Relaxed crystal structures

Mg2Be2ON2 (R-3m), relaxed in r2SCAN+rVV10:
{"group": "R-3m", "cell": {"a": 2.945, "c": 22.434}, "sites": [["O", "3a", 0, 0, 0], ["Mg", "6c", 0, 0, 0.3876], ["N", "6c", 0, 0, 0.2168], ["Be", "6c", 0, 0, 0.138]]}

Mg3Be4As4Se (R-3m), relaxed in r2SCAN+rVV10:
{"group": "R-3m", "cell": {"a": 3.785, "c": 47.864}, "sites": [["Se", "3a", 0, 0, 0], ["Mg", "3b", 0, 0, 0.5], ["Mg", "6c", 0, 0, 0.3665], ["As", "6c", 0, 0, 0.265], ["As", "6c", 0, 0, 0.1316], ["Be", "6c", 0, 0, 0.0833], ["Be", "6c", 0, 0, 0.2167]]}

Mg3Be4P4S (R-3m), relaxed in r2SCAN+rVV10:
{"group": "R-3m", "cell": {"a": 3.643, "c": 46.166}, "sites": [["S", "3a", 0, 0, 0], ["Mg", "3b", 0, 0, 0.5], ["Mg", "6c", 0, 0, 0.3659], ["P", "6c", 0, 0, 0.2649], ["P", "6c", 0, 0, 0.1309], ["Be", "6c", 0, 0, 0.0828], ["Be", "6c", 0, 0, 0.2168]]}

Mg5Be7As8 (P3m1), relaxed in r2SCAN+rVV10:
{"group": "P3m1", "cell": {"a": 7.683, "c": 6.436}, "sites": [["Mg", "1a", 0, 0, 0], ["Mg", "3d", 0.4986, 0.5014, -0.013], ["Mg", "1c", "2/3", "1/3", 0.6237], ["Be", "3d", 0.1661, 0.8339, 0.6136], ["Be", "1b", "1/3", "2/3", 0.3678], ["Be", "3d", 0.8353, 0.1647, 0.3632], ["As", "1c", "2/3", "1/3", 0.2348], ["As", "3d", 0.1676, 0.8324, 0.2545], ["As", "1b", "1/3", "2/3", 0.7265], ["As", "3d", 0.8444, 0.1556, 0.7332]]}

Mg5Be7As8 (Pm), relaxed in r2SCAN+rVV10:
{"group": "Pm", "cell": {"a": 13.349, "b": 3.826, "c": 6.44, "beta": 89.7}, "sites": [["Mg", "1a", 0, 0, 0], ["Mg", "1b", 0.2437, 0.5, 0.0007], ["Mg", "1a", 0.5056, 0, 1.0062], ["Mg", "1b", 0.7567, 0.5, 0.0042], ["Be", "1a", 0.1569, 0, 0.6227], ["Mg", "1b", 0.4189, 0.5, 0.6389], ["Be", "1a", 0.6757, 0, 0.626], ["Be", "1b", 0.9165, 0.5, 0.6261], ["As", "1a", 0.1641, 0, 0.2643], ["As", "1b", 0.4176, 0.5, 0.2488], ["As", "1a", 0.6698, 0, 0.2669], ["As", "1b", 0.9175, 0.5, 0.2643], ["Be", "1b", 0.0815, 0.5, 0.3769], ["Be", "1a", 0.3294, 0, 0.3709], ["Be", "1b", 0.5881, 0.5, 0.3772], ["Be", "1a", 0.8355, 0, 0.3775], ["As", "1b", 0.0775, 0.5, 0.7356], ["As", "1a", 0.3148, 0, 0.7504], ["As", "1b", 0.599, 0.5, 0.7459], ["As", "1a", 0.8368, 0, 0.7368]]}

Mg5Be7As8 (P21/m), relaxed in r2SCAN+rVV10:
{"group": "P2_1/m", "cell": {"a": 26.915, "b": 3.815, "c": 6.425, "beta": 89.13}, "sites": [["Mg", "2e", 0.0794, 0.75, 0.0346], ["Mg", "2e", 0.1973, 0.25, 0.018], ["Mg", "2e", 0.3186, 0.75, 0.0109], ["Mg", "2e", 0.4395, 0.25, 0.0037], ["Mg", "2e", 0.024, 0.25, 0.6612], ["Be", "2e", 0.1573, 0.75, 0.6431], ["Be", "2e", 0.278, 0.25, 0.6378], ["Be", "2e", 0.3989, 0.75, 0.6309], ["Be", "2e", 0.5199, 0.25, 0.6237], ["Be", "2e", 0.6408, 0.75, 0.6165], ["Be", "2e", 0.7615, 0.25, 0.6085], ["Be", "2e", 0.8849, 0.75, 0.6054], ["As", "2e", 0.0357, 0.25, 0.2502], ["As", "2e", 0.1579, 0.75, 0.2861], ["As", "2e", 0.2784, 0.25, 0.2768], ["As", "2e", 0.3993, 0.75, 0.2697], ["As", "2e", 0.5202, 0.25, 0.2625], ["As", "2e", 0.6412, 0.75, 0.2552], ["As", "2e", 0.7621, 0.25, 0.2477], ["As", "2e", 0.8832, 0.75, 0.2416]]}

Mg5Be7As8 (C2/m), relaxed in r2SCAN+rVV10:
{"group": "C2/m", "cell": {"a": 14.55, "b": 3.824, "c": 26.636, "beta": 117.66}, "sites": [["Mg", "2a", 0, 0, 0], ["Mg", "2c", 0, 0, 0.5], ["Mg", "4i", 0.5023, 0, 0.1342], ["Mg", "4i", 0.0003, 0, 0.2551], ["Mg", "4i", 0.501, 0, 0.378], ["Mg", "4i", 0.32, 0, 0.9937], ["Be", "4i", 0.8139, 0, 0.8621], ["Be", "4i", 0.3101, 0, 0.7386], ["Be", "4i", 0.8123, 0, 0.617], ["Be", "4i", 0.8099, 0, 0.1269], ["Be", "4i", 0.3138, 0, 0.2507], ["Be", "4i", 0.8131, 0, 0.3725], ["Be", "4i", 0.3125, 0, 0.4947], ["As", "4i", 0.1175, 0, 0.9362], ["As", "4i", 0.6336, 0, 0.8184], ["As", "4i", 0.1301, 0, 0.6949], ["As", "4i", 0.6318, 0, 0.573], ["As", "4i", 0.6272, 0, 0.0836], ["As", "4i", 0.1341, 0, 0.2072], ["As", "4i", 0.6326, 0, 0.3284], ["As", "4i", 0.1322, 0, 0.4508]]}

Mg5Be7As8 (P-42m), relaxed in r2SCAN+rVV10:
{"group": "P-42m", "cell": {"a": 5.503, "c": 12.25}, "sites": [["Mg", "1a", 0, 0, 0], ["Be", "1d", 0.5, 0.5, 0], ["Be", "2e", 0.5, 0, 0], ["Be", "1c", 0, 0, 0.5], ["Be", "1b", 0.5, 0.5, 0.5], ["Be", "2f", 0.5, 0, 0.5], ["Mg", "4m", 0, 0.5, 0.2523], ["As", "4n", 0.2711, 0.2711, 0.1111], ["As", "4n", 0.2493, 0.2493, 0.6042]]}
